Relaxed surfaces of HoZr2Pb (Cmcm)

Miller indices refer to the conventional cell with roughly a = 4.4 Å, b = 21.5 Å, c = 4.4 Å. A slab's termination, or an adsorbate's site, needn't be the most stable one. Unless it was free, the lattice is the bulk crystal's, which may come from another functional.

A (010) slab (2 Ho, 2 Pb and 4 Zr atoms), relaxed in RPBE:
8
Lattice="4.4571 0 0 0 4.4636 0 0 0 23.5008" pbc="T T F"
Ho 0 1.116 7.847
Pb 2.229 3.348 8.132
Zr 2.229 1.116 10.637
Zr 0 3.348 10.577
Zr 0 1.116 12.923
Zr 2.229 3.348 12.864
Pb 2.229 1.116 15.369
Ho 0 3.348 15.654

A (010) slab with H added as an adsorbate (1 H, 4 Ho, 4 Pb and 8 Zr atoms), relaxed in RPBE with the first 8 atoms held:
17
Lattice="4.4571 4.4636 0 -4.4571 4.4636 0 0 0 23.5008" pbc="T T F"
Ho 0 1.116 6.597
Ho 0 5.579 6.597
Pb -2.229 3.348 6.882
Pb 2.229 3.348 6.882
Zr 0 3.348 9.327
Zr 0 7.811 9.327
Zr -2.229 5.579 9.387
Zr 2.229 5.579 9.387
Zr -2.229 3.349 11.625
Zr 2.229 3.346 11.55
Zr -0.002 1.116 11.699
Zr 0.002 5.579 11.699
Pb 2.229 5.29 14.042
Pb -2.229 5.866 14.042
Ho -0.363 3.347 14.598
Ho 0.363 7.81 14.598
H -2.229 3.345 15.736

A (010) slab with H added as an adsorbate (1 H, 4 Ho, 4 Pb and 8 Zr atoms), relaxed in RPBE with the first 8 atoms held:
17
Lattice="4.4571 4.4636 0 -4.4571 4.4636 0 0 0 23.5008" pbc="T T F"
Ho 0 1.116 6.597
Ho 0 5.579 6.597
Pb -2.229 3.348 6.882
Pb 2.229 3.348 6.882
Zr 0 3.348 9.327
Zr 0 7.811 9.327
Zr -2.229 5.579 9.387
Zr 2.229 5.579 9.387
Zr -2.241 3.348 11.596
Zr 2.241 3.348 11.596
Zr 0 1.115 11.663
Zr 0 5.58 11.663
Pb -2.229 5.579 14.037
Pb 2.229 5.579 14.037
Ho 0 7.811 14.488
Ho 0 3.348 14.766
H 0 3.348 16.756

A (010) slab (4 Ho, 4 Pb and 8 Zr atoms), relaxed in RPBE with the first 8 atoms held:
16
Lattice="4.4571 4.4636 0 -4.4571 4.4636 0 0 0 23.5008" pbc="T T F"
Ho 0 1.116 6.597
Ho 0 5.579 6.597
Pb -2.229 3.348 6.882
Pb 2.229 3.348 6.882
Zr 0 3.348 9.327
Zr 0 7.811 9.327
Zr -2.229 5.579 9.387
Zr 2.229 5.579 9.387
Zr -2.229 3.348 11.611
Zr 2.229 3.348 11.61
Zr 0 1.116 11.665
Zr 0 5.579 11.665
Pb -2.229 5.582 14.116
Pb 2.229 5.577 14.116
Ho -0.003 3.348 14.399
Ho 0.003 7.811 14.399
